Relaxed structures from a DFT study of the reaction AlMe3 → AlMe2* + Me* (dissociative adsorption) on bare monoclinic HfO2(-111)

They can include metastable forms, forms that only their symmetry keeps from distorting, and reference structures, such as a clean host or a free molecule. Many lattices were held, and may come from another functional. Learned potentials proposed many of the starting structures, and made any amorphous part.

A slab (1 Al, 3 C, 9 H, 36 Hf and 72 O atoms), relaxed in r2SCAN+rVV10 with the first 36 atoms held:
121
Lattice="11.8704 0 0 -4.9449 11.0328 0 0 0 25" pbc="T T F"
O 7.924 3.174 6
O 2.319 6.852 6
O -3.286 10.529 6
O 10.59 0.416 6.448
O 4.985 4.093 6.448
O -0.62 7.771 6.448
O 4.385 0.5 6.553
O -1.22 4.177 6.553
O 5.045 7.855 6.553
O 8.164 0.628 6.949
Hf 9.442 2.306 6.904
O 2.559 4.306 6.949
Hf 3.837 5.984 6.904
O -3.046 7.983 6.949
Hf -1.768 9.662 6.904
O 1.771 1.988 7.136
O 8.036 5.665 7.136
O 2.431 9.343 7.136
Hf 3.79 2.556 7.16
Hf -1.815 6.234 7.16
Hf 4.451 9.911 7.16
Hf 6.25 0.095 7.445
Hf 0.579 0.316 7.425
Hf 0.645 3.773 7.445
Hf 6.844 3.994 7.425
Hf 6.91 7.45 7.445
Hf 1.239 7.671 7.425
O 5.826 2.098 7.943
O 0.221 5.776 7.943
O 6.486 9.454 7.943
O -0.571 2.208 8.154
O 5.695 5.886 8.154
O 0.09 9.564 8.154
O 8.513 3.06 8.492
O 2.908 6.738 8.492
O -2.697 10.416 8.492
O 3.737 2.896 9.131
O -1.866 6.571 9.13
O 4.398 10.241 9.129
O 6.634 0.182 9.496
O 1.032 3.861 9.5
O 7.295 7.539 9.502
O 0.227 0.262 9.727
O 6.492 3.949 9.736
O 0.888 7.617 9.729
Hf 5.481 2.032 10.034
Hf -0.118 5.702 10.028
Hf 6.15 9.381 10.029
O 4.214 0.43 10.19
O -1.387 4.107 10.192
O 4.875 7.786 10.207
Hf -0.282 2.242 10.271
Hf 5.969 5.932 10.306
Hf 0.377 9.601 10.267
Hf 8.54 3.529 10.481
Hf 2.934 7.215 10.499
Hf -2.672 10.894 10.5
O 9.643 1.673 10.565
O 4.031 5.354 10.58
O -1.566 9.03 10.572
Hf 8.372 0.08 10.731
Hf 2.771 3.748 10.749
Hf -2.833 7.445 10.733
O 1.759 1.835 11.036
O 8.034 5.517 11.033
O 2.419 9.194 11.036
O 7.227 1.925 11.259
O 1.621 5.603 11.274
O -3.989 9.274 11.277
O 4.505 2.878 11.647
O -1.09 6.563 11.638
O 5.182 10.25 11.633
O -0.264 2.709 12.279
O 6.007 6.388 12.322
O 0.397 10.086 12.272
O 8.833 3.582 12.6
O 3.23 7.267 12.642
O -2.392 10.919 12.617
O 8.027 0.018 12.805
O 2.406 3.663 12.829
O -3.176 7.353 12.82
Hf 7.718 5.419 13.233
Hf 1.415 1.778 13.339
Hf 7.602 2.005 13.31
Hf 2.001 5.676 13.312
Hf 2.055 9.154 13.321
Hf -3.609 9.35 13.332
O 6.491 3.793 13.549
O 0.219 0.103 13.628
Hf 4.467 3.226 13.638
Hf -1.141 6.902 13.611
O 0.877 7.468 13.61
Hf 5.126 10.602 13.598
O 5.706 1.471 13.833
O 0.094 5.153 13.841
Hf -1.182 3.471 13.871
Hf 5.002 7.198 13.948
O 6.354 8.81 13.873
Hf -0.536 10.837 13.869
O 3.885 5.248 14.122
O 9.472 1.61 14.204
O -1.74 8.951 14.212
O 3.268 1.667 14.315
O -2.338 5.352 14.3
O 3.92 9.095 14.266
O 0.33 2.596 14.771
O 6.675 6.209 14.779
O 0.98 9.953 14.763
H 3.424 7.224 15.905
H 6.137 3.24 16.161
H 4.437 3.787 16.174
Al 6.056 5.858 16.419
C 4.408 7.156 16.393
C 5.441 3.968 16.598
H 4.633 8.163 16.755
H 4.145 6.572 17.293
H 5.337 3.664 17.647
H 7.562 7.575 17.614
H 8.2 5.949 17.819
C 7.272 6.534 17.797
H 6.855 6.491 18.809

A slab (1 Al, 3 C, 9 H, 36 Hf and 72 O atoms), relaxed in r2SCAN+rVV10 with the first 36 atoms held:
121
Lattice="11.8704 0 0 -4.9449 11.0328 0 0 0 25" pbc="T T F"
O 7.924 3.174 6
O 2.319 6.852 6
O -3.286 10.529 6
O 10.59 0.416 6.448
O 4.985 4.093 6.448
O -0.62 7.771 6.448
O 4.385 0.5 6.553
O -1.22 4.177 6.553
O 5.045 7.855 6.553
O 8.164 0.628 6.949
Hf 9.442 2.306 6.904
O 2.559 4.306 6.949
Hf 3.837 5.984 6.904
O -3.046 7.983 6.949
Hf -1.768 9.662 6.904
O 1.771 1.988 7.136
O 8.036 5.665 7.136
O 2.431 9.343 7.136
Hf 3.79 2.556 7.16
Hf -1.815 6.234 7.16
Hf 4.451 9.911 7.16
Hf 6.25 0.095 7.445
Hf 0.579 0.316 7.425
Hf 0.645 3.773 7.445
Hf 6.844 3.994 7.425
Hf 6.91 7.45 7.445
Hf 1.239 7.671 7.425
O 5.826 2.098 7.943
O 0.221 5.776 7.943
O 6.486 9.454 7.943
O -0.571 2.208 8.154
O 5.695 5.886 8.154
O 0.09 9.564 8.154
O 8.513 3.06 8.492
O 2.908 6.738 8.492
O -2.697 10.416 8.492
O 3.73 2.883 9.14
O -1.858 6.569 9.127
O 4.393 10.23 9.13
O 6.63 0.183 9.498
O 1.035 3.858 9.504
O 7.291 7.538 9.5
O 0.224 0.26 9.726
O 6.495 3.944 9.739
O 0.889 7.611 9.734
Hf 5.473 2.035 10.047
Hf -0.112 5.698 10.029
Hf 6.148 9.377 10.029
O 4.215 0.431 10.216
O -1.386 4.106 10.206
O 4.883 7.78 10.243
Hf -0.284 2.241 10.269
Hf 5.968 5.923 10.317
Hf 0.379 9.595 10.265
Hf 8.537 3.523 10.473
Hf 2.937 7.207 10.506
Hf -2.675 10.888 10.499
O 9.634 1.674 10.558
O 4.019 5.351 10.554
O -1.569 9.029 10.552
Hf 8.367 0.076 10.729
Hf -2.829 7.447 10.716
Hf 2.782 3.742 10.768
O 1.746 1.828 11.046
O 8.068 5.519 11.004
O 2.422 9.192 11.032
O 7.218 1.926 11.271
O 1.624 5.593 11.287
O -3.994 9.266 11.274
O -1.085 6.575 11.632
O 5.184 10.26 11.627
O 4.531 2.914 11.672
O -0.303 2.678 12.286
O 6.009 6.242 12.331
O 0.379 10.027 12.274
O 8.744 3.592 12.61
O -2.411 10.898 12.607
O 3.213 7.275 12.659
O 8.012 0.007 12.797
O 2.374 3.624 12.847
O -3.19 7.338 12.812
Hf 7.736 5.454 13.196
Hf 1.379 1.75 13.334
Hf 7.597 1.971 13.324
Hf 2.003 5.671 13.321
Hf 2.054 9.137 13.328
Hf -3.623 9.334 13.332
Hf -1.127 6.896 13.604
O 0.877 7.452 13.642
Hf 5.121 10.588 13.593
O 0.212 0.075 13.66
Hf 4.384 3.178 13.707
O 5.67 1.449 13.76
O 0.089 5.132 13.825
Hf -1.194 3.466 13.88
O 6.552 3.762 13.901
O 6.354 8.768 13.863
Hf -0.551 10.802 13.857
O 3.891 5.207 14.033
Hf 4.954 7.203 14.031
O 9.466 1.591 14.182
O -1.754 8.931 14.212
O 3.219 1.606 14.322
O -2.327 5.361 14.277
O 3.91 9.126 14.262
O 0.306 2.587 14.775
O 6.62 6.088 14.847
O 0.972 9.956 14.765
Al 6.372 4.491 15.615
H 3.675 3.528 16.039
C 4.233 7.125 16.166
C 4.743 3.51 16.297
H 3.158 7.345 16.267
H 5.004 2.479 16.567
H 8.771 4.468 16.587
H 8.061 2.85 16.705
H 4.417 6.206 16.732
H 4.741 7.944 16.697
C 7.842 3.924 16.783
H 4.738 4.053 17.255
H 7.597 4.093 17.839

A slab (1 Al, 3 C, 9 H, 36 Hf and 72 O atoms), relaxed in r2SCAN+rVV10 with the first 36 atoms held:
121
Lattice="11.8704 0 0 -4.9449 11.0328 0 0 0 25" pbc="T T F"
O 7.925 3.174 6
O 2.319 6.852 6
O -3.286 10.529 6
O 10.59 0.415 6.448
O 4.985 4.093 6.448
O -0.62 7.771 6.448
O 4.385 0.5 6.553
O -1.22 4.177 6.553
O 5.045 7.855 6.553
O 8.164 0.628 6.949
Hf 9.442 2.306 6.904
O 2.559 4.306 6.949
Hf 3.837 5.984 6.904
O -3.046 7.983 6.949
Hf -1.768 9.662 6.904
O 1.771 1.988 7.136
O 8.036 5.665 7.136
O 2.431 9.343 7.136
Hf 3.791 2.556 7.16
Hf -1.815 6.234 7.16
Hf 4.451 9.911 7.16
Hf 6.25 0.095 7.445
Hf 0.579 0.316 7.425
Hf 0.645 3.773 7.445
Hf 6.844 3.994 7.425
Hf 6.91 7.45 7.445
Hf 1.239 7.671 7.425
O 5.826 2.099 7.943
O 0.221 5.776 7.943
O 6.486 9.454 7.943
O -0.571 2.208 8.154
O 5.695 5.886 8.154
O 0.089 9.564 8.154
O 8.513 3.061 8.492
O 2.908 6.738 8.492
O -2.697 10.416 8.492
O 3.737 2.895 9.13
O -1.866 6.57 9.13
O 4.397 10.24 9.129
O 6.634 0.182 9.496
O 1.032 3.86 9.5
O 7.294 7.538 9.502
O 0.227 0.261 9.727
O 6.493 3.949 9.735
O 0.888 7.617 9.729
Hf 5.482 2.031 10.034
Hf -0.118 5.702 10.028
Hf 6.151 9.38 10.029
O 4.214 0.43 10.192
O -1.387 4.107 10.191
O 4.876 7.786 10.209
Hf -0.282 2.242 10.27
Hf 5.969 5.931 10.308
Hf 0.376 9.6 10.268
Hf 8.54 3.529 10.481
Hf 2.934 7.214 10.499
Hf -2.671 10.893 10.5
O 9.642 1.673 10.563
O 4.03 5.354 10.579
O -1.566 9.029 10.57
Hf 8.372 0.08 10.731
Hf 2.771 3.748 10.748
Hf -2.833 7.444 10.734
O 1.76 1.834 11.036
O 8.034 5.517 11.035
O 2.419 9.193 11.036
O 7.227 1.925 11.259
O 1.621 5.602 11.275
O -3.989 9.273 11.277
O 4.508 2.881 11.645
O -1.091 6.562 11.638
O 5.182 10.252 11.631
O -0.264 2.706 12.278
O 6.004 6.379 12.325
O 0.395 10.082 12.273
O 8.831 3.581 12.6
O 3.229 7.266 12.644
O -2.391 10.917 12.618
O 8.028 0.018 12.805
O 2.406 3.661 12.827
O -3.176 7.352 12.82
Hf 7.716 5.418 13.236
Hf 1.415 1.776 13.339
Hf 7.601 2.005 13.312
Hf 2.002 5.674 13.312
Hf 2.055 9.152 13.321
Hf -3.608 9.349 13.333
O 0.219 0.101 13.629
Hf 4.466 3.223 13.634
O 6.492 3.791 13.564
Hf -1.141 6.9 13.611
O 0.877 7.466 13.609
Hf 5.126 10.601 13.596
O 5.704 1.468 13.824
O 0.093 5.151 13.836
Hf -1.181 3.469 13.87
O 6.352 8.809 13.867
Hf -0.536 10.834 13.871
Hf 5.001 7.197 13.951
O 3.886 5.244 14.122
O 9.472 1.609 14.204
O -1.742 8.948 14.217
O 3.268 1.666 14.315
O -2.337 5.35 14.3
O 3.92 9.095 14.266
O 0.331 2.594 14.77
O 6.679 6.215 14.783
O 0.983 9.954 14.764
H 3.411 7.192 15.899
H 4.495 3.773 16.145
H 6.201 3.256 16.245
Al 6.064 5.874 16.427
C 4.399 7.156 16.383
C 5.469 3.982 16.623
H 4.605 8.174 16.728
H 4.154 6.58 17.293
H 7.511 7.645 17.617
H 5.305 3.705 17.672
C 7.252 6.596 17.808
H 8.198 6.043 17.855
H 6.817 6.554 18.813

A slab (1 Al, 3 C, 9 H, 36 Hf and 72 O atoms), relaxed in r2SCAN+rVV10 with the first 36 atoms held:
121
Lattice="11.8704 0 0 -4.9449 11.0328 0 0 0 25" pbc="T T F"
O 7.925 3.174 6
O 2.319 6.852 6
O -3.286 10.529 6
O 10.59 0.415 6.448
O 4.985 4.093 6.448
O -0.62 7.771 6.448
O 4.385 0.5 6.553
O -1.22 4.177 6.553
O 5.045 7.855 6.553
O 8.164 0.628 6.949
Hf 9.442 2.306 6.904
O 2.559 4.306 6.949
Hf 3.837 5.984 6.904
O -3.046 7.983 6.949
Hf -1.768 9.662 6.904
O 1.771 1.988 7.136
O 8.036 5.665 7.136
O 2.431 9.343 7.136
Hf 3.791 2.556 7.16
Hf -1.815 6.234 7.16
Hf 4.451 9.911 7.16
Hf 6.25 0.095 7.445
Hf 0.579 0.316 7.425
Hf 0.645 3.773 7.445
Hf 6.844 3.994 7.425
Hf 6.91 7.45 7.445
Hf 1.239 7.671 7.425
O 5.826 2.099 7.943
O 0.221 5.776 7.943
O 6.486 9.454 7.943
O -0.571 2.208 8.154
O 5.695 5.886 8.154
O 0.089 9.564 8.154
O 8.513 3.061 8.492
O 2.908 6.738 8.492
O -2.697 10.416 8.492
O 3.737 2.895 9.13
O -1.866 6.57 9.13
O 4.398 10.24 9.129
O 6.634 0.182 9.496
O 1.032 3.861 9.5
O 7.294 7.538 9.502
O 0.227 0.261 9.727
O 6.493 3.949 9.735
O 0.888 7.617 9.729
Hf 5.482 2.032 10.033
Hf -0.118 5.703 10.028
Hf 6.151 9.381 10.029
O 4.215 0.43 10.191
O -1.387 4.107 10.192
O 4.876 7.786 10.209
Hf -0.282 2.242 10.27
Hf 5.97 5.932 10.307
Hf 0.376 9.601 10.268
Hf 8.54 3.53 10.481
Hf 2.934 7.214 10.499
Hf -2.671 10.893 10.5
O 9.642 1.673 10.563
O 4.03 5.354 10.579
O -1.566 9.029 10.57
Hf 8.372 0.08 10.731
Hf 2.771 3.748 10.747
Hf -2.833 7.444 10.735
O 1.76 1.834 11.035
O 8.034 5.517 11.035
O 2.419 9.193 11.036
O 7.227 1.925 11.259
O 1.621 5.603 11.275
O -3.989 9.273 11.278
O 4.507 2.881 11.645
O -1.091 6.563 11.637
O 5.182 10.252 11.631
O -0.264 2.706 12.278
O 6.004 6.381 12.325
O 0.395 10.083 12.273
O 8.831 3.582 12.6
O 3.229 7.266 12.643
O -2.391 10.918 12.617
O 8.028 0.018 12.804
O 2.406 3.661 12.826
O -3.176 7.352 12.821
Hf 7.715 5.419 13.239
Hf 1.416 1.777 13.338
Hf 7.602 2.005 13.311
Hf 2.002 5.674 13.312
Hf 2.055 9.153 13.321
Hf -3.608 9.349 13.333
O 0.22 0.102 13.629
Hf 4.466 3.224 13.634
O 6.492 3.791 13.563
Hf -1.141 6.9 13.611
O 0.878 7.465 13.61
Hf 5.127 10.602 13.596
O 5.704 1.469 13.826
O 0.093 5.151 13.834
Hf -1.182 3.469 13.869
Hf 5 7.198 13.95
O 6.353 8.809 13.871
Hf -0.536 10.835 13.87
O 3.886 5.243 14.123
O 9.473 1.608 14.203
O -1.738 8.949 14.212
O 3.268 1.667 14.316
O -2.337 5.35 14.3
O 3.921 9.096 14.264
O 0.33 2.595 14.769
O 6.675 6.213 14.786
O 0.983 9.954 14.764
H 3.403 7.207 15.884
H 6.199 3.261 16.218
H 4.486 3.759 16.178
Al 6.052 5.873 16.427
C 4.385 7.15 16.377
C 5.473 3.976 16.627
H 4.596 8.157 16.749
H 4.125 6.553 17.27
H 7.463 7.667 17.62
H 5.35 3.688 17.678
C 7.221 6.614 17.811
H 8.177 6.076 17.854
H 6.789 6.564 18.817

A slab (1 Al, 3 C, 9 H, 36 Hf and 72 O atoms), relaxed in r2SCAN+rVV10 with the first 36 atoms held:
121
Lattice="11.8704 0 0 -4.9449 11.0328 0 0 0 25" pbc="T T F"
O 7.925 3.174 6
O 2.319 6.852 6
O -3.286 10.529 6
O 10.59 0.415 6.448
O 4.985 4.093 6.448
O -0.62 7.771 6.448
O 4.385 0.5 6.553
O -1.22 4.177 6.553
O 5.045 7.855 6.553
O 8.164 0.628 6.949
Hf 9.442 2.306 6.904
O 2.559 4.306 6.949
Hf 3.837 5.984 6.904
O -3.046 7.983 6.949
Hf -1.768 9.662 6.904
O 1.771 1.988 7.136
O 8.036 5.665 7.136
O 2.431 9.343 7.136
Hf 3.791 2.556 7.16
Hf -1.815 6.234 7.16
Hf 4.451 9.911 7.16
Hf 6.25 0.095 7.445
Hf 0.579 0.316 7.425
Hf 0.645 3.773 7.445
Hf 6.844 3.994 7.425
Hf 6.91 7.45 7.445
Hf 1.239 7.671 7.425
O 5.826 2.099 7.943
O 0.221 5.776 7.943
O 6.486 9.454 7.943
O -0.571 2.208 8.154
O 5.695 5.886 8.154
O 0.089 9.564 8.154
O 8.513 3.061 8.492
O 2.908 6.738 8.492
O -2.697 10.416 8.492
O 3.733 2.876 9.128
O -1.871 6.564 9.13
O 4.397 10.245 9.13
O 6.633 0.182 9.504
O 1.026 3.858 9.495
O 7.295 7.535 9.499
O 0.229 0.261 9.729
O 6.494 3.938 9.726
O 0.889 7.624 9.732
Hf 5.491 2.025 10.032
Hf -0.122 5.704 10.029
Hf 6.147 9.381 10.028
O 4.222 0.427 10.236
O -1.392 4.108 10.204
O 4.881 7.783 10.204
Hf -0.284 2.242 10.267
Hf 5.981 5.916 10.272
Hf 0.364 9.602 10.307
Hf 8.535 3.532 10.504
Hf 2.934 7.206 10.479
Hf -2.672 10.884 10.501
O 9.644 1.674 10.565
O 4.03 5.355 10.551
O -1.582 9.025 10.556
Hf 8.375 0.092 10.739
Hf 2.764 3.76 10.731
Hf -2.841 7.426 10.741
O 1.761 1.832 11.042
O 8.025 5.508 11.043
O 2.431 9.194 11.037
O 7.224 1.92 11.287
O 1.616 5.605 11.265
O -3.986 9.276 11.278
O 4.521 2.927 11.614
O -1.085 6.576 11.636
O 5.177 10.247 11.632
O -0.264 2.719 12.27
O 5.992 6.356 12.287
O 0.367 9.965 12.335
O 8.799 3.555 12.632
O 3.209 7.253 12.601
O -2.369 10.915 12.645
O 2.42 3.693 12.806
O -3.19 7.338 12.822
O 3.085 11.023 12.822
Hf 2.111 9.084 13.241
Hf 1.392 1.789 13.325
Hf 7.671 5.441 13.348
Hf 1.995 5.681 13.324
Hf -3.599 9.339 13.328
Hf 7.597 1.984 13.364
O 0.227 0.099 13.621
Hf 4.455 3.229 13.582
Hf -1.142 6.894 13.61
Hf 5.131 10.571 13.603
O 5.641 1.43 13.707
O 6.479 3.762 13.679
O 0.891 7.462 13.675
O 0.085 5.142 13.805
O 6.359 8.815 13.819
Hf -1.199 3.467 13.862
Hf 5.078 7.137 13.876
Hf -0.601 10.858 13.947
O 9.514 1.577 14.172
O 3.862 5.287 14.207
O -1.73 8.907 14.208
O 3.247 1.73 14.265
O -2.336 5.351 14.314
O 3.934 9.021 14.3
O 0.323 2.604 14.762
O 6.597 6.275 14.775
O 1.133 9.978 14.759
H 6.668 2.066 16.032
H -1.905 10.768 15.99
H 8.129 1.059 16.194
Al 1.081 10.582 16.436
C 3.989 0.053 16.453
C 7.108 1.212 16.573
H 3.84 1.101 16.725
H -1.001 10.501 17.386
H 7.243 1.568 17.601
H 0.787 8.289 17.591
H 2.474 8.791 17.646
C 1.444 9.157 17.733
H 1.317 9.479 18.773

A slab (1 Al, 3 C, 9 H, 36 Hf and 72 O atoms), relaxed in r2SCAN+rVV10 with the first 36 atoms held:
121
Lattice="11.8704 0 0 -4.9449 11.0328 0 0 0 25" pbc="T T F"
O 7.924 3.174 6
O 2.319 6.852 6
O -3.286 10.529 6
O 10.59 0.416 6.448
O 4.985 4.093 6.448
O -0.62 7.771 6.448
O 4.385 0.5 6.553
O -1.22 4.177 6.553
O 5.045 7.855 6.553
O 8.164 0.628 6.949
Hf 9.442 2.306 6.904
O 2.559 4.306 6.949
Hf 3.837 5.984 6.904
O -3.046 7.983 6.949
Hf -1.768 9.662 6.904
O 1.771 1.988 7.136
O 8.036 5.665 7.136
O 2.431 9.343 7.136
Hf 3.79 2.556 7.16
Hf -1.815 6.234 7.16
Hf 4.451 9.911 7.16
Hf 6.25 0.095 7.445
Hf 0.579 0.316 7.425
Hf 0.645 3.773 7.445
Hf 6.844 3.994 7.425
Hf 6.91 7.45 7.445
Hf 1.239 7.671 7.425
O 5.826 2.098 7.943
O 0.221 5.776 7.943
O 6.486 9.454 7.943
O -0.571 2.208 8.154
O 5.695 5.886 8.154
O 0.09 9.564 8.154
O 8.513 3.06 8.492
O 2.908 6.738 8.492
O -2.697 10.416 8.492
O 3.737 2.895 9.131
O -1.866 6.57 9.131
O 4.397 10.239 9.129
O 6.634 0.182 9.496
O 1.032 3.86 9.5
O 7.294 7.538 9.502
O 0.227 0.261 9.727
O 6.492 3.948 9.735
O 0.888 7.617 9.729
Hf 5.482 2.031 10.034
Hf -0.118 5.702 10.029
Hf 6.15 9.381 10.029
O 4.214 0.43 10.193
O -1.387 4.107 10.193
O 4.876 7.785 10.21
Hf -0.282 2.242 10.271
Hf 5.969 5.931 10.308
Hf 0.376 9.6 10.268
Hf 8.54 3.53 10.481
Hf 2.934 7.214 10.499
Hf -2.671 10.892 10.501
O 9.642 1.673 10.565
O 4.03 5.353 10.58
O -1.566 9.029 10.571
Hf 8.372 0.08 10.731
Hf 2.771 3.748 10.748
Hf -2.833 7.444 10.735
O 1.759 1.834 11.036
O 8.034 5.517 11.035
O 2.419 9.193 11.036
O 7.226 1.925 11.26
O 1.621 5.602 11.275
O -3.989 9.273 11.278
O 4.508 2.881 11.645
O -1.091 6.562 11.638
O 5.181 10.25 11.632
O -0.264 2.708 12.279
O 6.004 6.379 12.326
O 0.395 10.082 12.273
O 8.83 3.582 12.601
O 3.23 7.266 12.644
O -2.392 10.917 12.618
O 8.027 0.018 12.805
O 2.405 3.661 12.827
O -3.176 7.351 12.821
Hf 7.714 5.419 13.239
Hf 1.414 1.777 13.34
Hf 7.601 2.005 13.312
Hf 2.002 5.674 13.312
Hf 2.054 9.153 13.321
Hf -3.609 9.349 13.333
O 0.219 0.101 13.627
Hf 4.466 3.223 13.634
O 6.491 3.792 13.566
Hf -1.141 6.9 13.611
O 0.877 7.466 13.608
Hf 5.126 10.602 13.596
O 5.703 1.468 13.826
O 0.093 5.151 13.838
Hf -1.183 3.47 13.87
O 6.352 8.809 13.868
Hf -0.537 10.834 13.87
Hf 5 7.198 13.951
O 3.885 5.243 14.123
O 9.471 1.609 14.204
O -1.742 8.948 14.218
O 3.267 1.666 14.315
O -2.337 5.35 14.301
O 3.92 9.096 14.266
O 0.33 2.594 14.771
O 6.678 6.217 14.786
O 0.982 9.954 14.764
H 3.404 7.205 15.887
H 4.503 3.78 16.147
H 6.212 3.268 16.241
Al 6.059 5.882 16.43
C 4.388 7.155 16.379
C 5.477 3.987 16.626
H 4.592 8.165 16.746
H 4.133 6.563 17.276
H 7.484 7.666 17.628
H 5.315 3.702 17.674
C 7.23 6.616 17.817
H 8.179 6.068 17.869
H 6.789 6.571 18.819

A slab (1 Al, 3 C, 9 H, 36 Hf and 72 O atoms), relaxed in r2SCAN+rVV10 with the first 36 atoms held:
121
Lattice="11.8704 0 0 -4.9449 11.0328 0 0 0 25" pbc="T T F"
O 7.925 3.174 6
O 2.319 6.852 6
O -3.286 10.529 6
O 10.59 0.415 6.448
O 4.985 4.093 6.448
O -0.62 7.771 6.448
O 4.385 0.5 6.553
O -1.22 4.177 6.553
O 5.045 7.855 6.553
O 8.164 0.628 6.949
Hf 9.442 2.306 6.904
O 2.559 4.306 6.949
Hf 3.837 5.984 6.904
O -3.046 7.983 6.949
Hf -1.768 9.662 6.904
O 1.771 1.988 7.136
O 8.036 5.665 7.136
O 2.431 9.343 7.136
Hf 3.791 2.556 7.16
Hf -1.815 6.234 7.16
Hf 4.451 9.911 7.16
Hf 6.25 0.095 7.445
Hf 0.579 0.316 7.425
Hf 0.645 3.773 7.445
Hf 6.844 3.994 7.425
Hf 6.91 7.45 7.445
Hf 1.239 7.671 7.425
O 5.826 2.099 7.943
O 0.221 5.776 7.943
O 6.486 9.454 7.943
O -0.571 2.208 8.154
O 5.695 5.886 8.154
O 0.089 9.564 8.154
O 8.513 3.061 8.492
O 2.908 6.738 8.492
O -2.697 10.416 8.492
O 3.731 2.877 9.132
O -1.874 6.559 9.129
O 4.407 10.249 9.126
O 6.625 0.19 9.5
O 1.033 3.86 9.501
O 7.294 7.537 9.5
O 0.232 0.259 9.737
O 6.489 3.938 9.721
O 0.882 7.616 9.732
Hf 5.484 2.025 10.029
Hf -0.121 5.707 10.03
Hf 6.15 9.381 10.033
O 4.217 0.424 10.247
O -1.388 4.105 10.197
O 4.883 7.78 10.203
Hf -0.277 2.243 10.271
Hf 5.98 5.914 10.272
Hf 0.353 9.603 10.3
Hf 8.54 3.537 10.495
Hf 2.94 7.199 10.473
O -1.592 9.021 10.545
Hf -2.672 10.878 10.522
O 9.649 1.676 10.565
O 4.031 5.35 10.559
Hf 8.38 0.098 10.715
Hf 2.765 3.753 10.745
Hf -2.846 7.428 10.741
O 8.015 5.506 11.034
O 2.437 9.196 10.976
O 1.77 1.828 11.05
O 7.222 1.924 11.27
O 1.625 5.614 11.276
O -3.994 9.277 11.295
O 4.526 2.91 11.63
O -1.105 6.562 11.63
O 5.169 10.24 11.637
O -0.253 2.72 12.271
O 5.978 6.338 12.298
O 0.356 9.913 12.329
O 8.812 3.567 12.614
O 3.233 7.303 12.623
O -2.393 10.909 12.69
O 2.419 3.694 12.816
O -3.233 7.325 12.809
O 3.086 11.018 12.785
Hf 2.042 9.081 13.136
Hf 1.404 1.777 13.336
Hf 7.596 1.983 13.324
Hf 7.692 5.427 13.325
Hf 1.995 5.687 13.332
Hf -3.614 9.334 13.349
O 0.194 0.098 13.622
Hf 4.467 3.232 13.6
O 6.49 3.767 13.645
Hf -1.156 6.896 13.603
O 0.875 7.453 13.621
Hf 5.114 10.603 13.607
O 5.69 1.449 13.843
O 0.103 5.135 13.829
O 6.275 8.823 13.827
Hf -1.186 3.471 13.863
Hf 5.097 7.094 13.902
O -1.744 8.843 14.148
Hf -0.591 10.878 14.083
O 9.492 1.589 14.159
O 3.869 5.283 14.208
O 3.262 1.742 14.271
O -2.334 5.342 14.311
O 3.808 9.132 14.493
O 0.316 2.584 14.766
O 6.613 6.255 14.778
O 1.269 9.962 14.783
Al 2.624 9.632 15.931
C -1.114 10.743 16.244
H 2.011 7.14 16.285
H 7.747 1.147 16.427
H -2.186 10.903 16.436
H -0.833 9.786 16.695
C 8.222 0.233 16.809
H 9.304 0.412 16.773
H 4.354 0.51 16.79
C 2.393 7.952 16.922
H 3.324 7.586 17.374
H 1.67 8.048 17.741
H 7.96 0.183 17.873
